Relaxed structures: Pm-3m KMgF3(110) on F-43m GaAs(110)

1 cell of KMgF3(110) on 1 of GaAs(110), with [001] along [1-10]; the film is strained by +1.1% and +1.1% in the plane and −0.6% along its normal. The learned potential PET-MAD placed the film on the substrate, for up to three pairs of terminations. DFT then relaxed up to 6 Å on each side of the interface, with the rest of the substrate held and the rest of the film rigid, and the same atoms of each slab alone.

The interface (12 As, 21 F, 12 Ga, 7 K and 7 Mg atoms), relaxed in r2SCAN+rVV10:
59
Lattice="3.9949 0 0 0 5.6497 0 0 0 57.6" pbc="T T F"
As 3.987 1.229 7.27
Ga 1.99 2.421 7.939
Ga 3.994 0.015 9.424
As 1.995 4.246 9.524
As 3.994 1.387 11.49
Ga 1.997 2.811 11.521
Ga 0 0 13.503
As 1.998 4.237 13.503
As 0 1.412 15.5
Ga 1.998 2.825 15.5
Ga 0 0 17.498
As 1.998 4.237 17.498
As 0 1.412 19.495
Ga 1.998 2.825 19.495
Ga 0 0 21.493
As 1.998 4.237 21.493
As 0 1.412 23.49
Ga 1.998 2.825 23.49
As 1.998 4.232 25.494
Ga 0.001 5.647 25.481
As 0.001 1.442 27.466
Ga 1.998 2.854 27.53
Ga 0.003 5.447 29.236
As 1.999 4.102 29.618
F 0.019 0.775 31.049
K 2.024 2.154 32.262
Mg 0.03 5.148 32.496
F 2.027 5.104 32.606
F 0.029 3.574 33.63
F 0.03 0.845 33.88
Mg 0.029 2.319 35.175
F 2.027 2.337 35.194
K 2.027 5.147 35.235
F 0.03 3.773 36.538
F 0.03 0.942 36.613
K 2.027 2.329 37.979
Mg 0.03 5.154 37.979
F 2.027 5.154 37.979
F 0.03 0.917 39.367
F 0.03 3.741 39.367
Mg 0.03 2.329 40.755
F 2.027 2.329 40.755
K 2.027 5.154 40.755
F 0.03 0.917 42.144
F 0.03 3.741 42.144
K 2.027 2.329 43.532
Mg 0.03 5.154 43.532
F 2.027 5.154 43.532
F 0.03 0.917 44.921
F 0.03 3.741 44.921
Mg 0.031 2.319 46.328
F 2.027 2.342 46.325
K 2.028 5.116 46.297
F 0.029 0.813 47.578
F 0.029 3.61 47.862
Mg 0.03 5.206 49.025
F 2.027 4.939 49.124
K 2.026 2.172 49.28
F 0.027 0.924 50.298

The strained slab of Pm-3m KMgF3(110) alone (21 F, 7 K and 7 Mg atoms), relaxed in r2SCAN+rVV10:
35
Lattice="3.9949 0 0 0 5.6497 0 0 0 33.6" pbc="T T F"
F 0.031 0.97 7.277
K 2.029 2.208 8.254
F 2.029 4.972 8.438
Mg 0.031 5.236 8.526
F 0.031 3.622 9.664
F 0.031 0.814 9.998
Mg 0.032 2.351 11.214
F 2.029 2.367 11.22
K 2.028 5.155 11.257
F 0.032 3.809 12.574
F 0.032 0.989 12.673
K 2.03 2.362 14.019
Mg 0.033 5.187 14.019
F 2.03 5.187 14.019
F 0.033 0.95 15.407
F 0.033 3.775 15.407
Mg 0.033 2.362 16.796
F 2.03 2.362 16.796
K 2.03 5.187 16.796
F 0.033 0.95 18.184
F 0.033 3.775 18.184
K 2.03 2.362 19.572
Mg 0.033 5.187 19.572
F 2.03 5.187 19.572
F 0.033 0.95 20.961
F 0.033 3.775 20.961
K 2.031 5.149 22.338
Mg 0.034 2.352 22.368
F 2.03 2.375 22.365
F 0.032 0.846 23.618
F 0.032 3.643 23.903
Mg 0.033 5.239 25.066
F 2.03 4.972 25.164
K 2.029 2.205 25.32
F 0.03 0.957 26.338
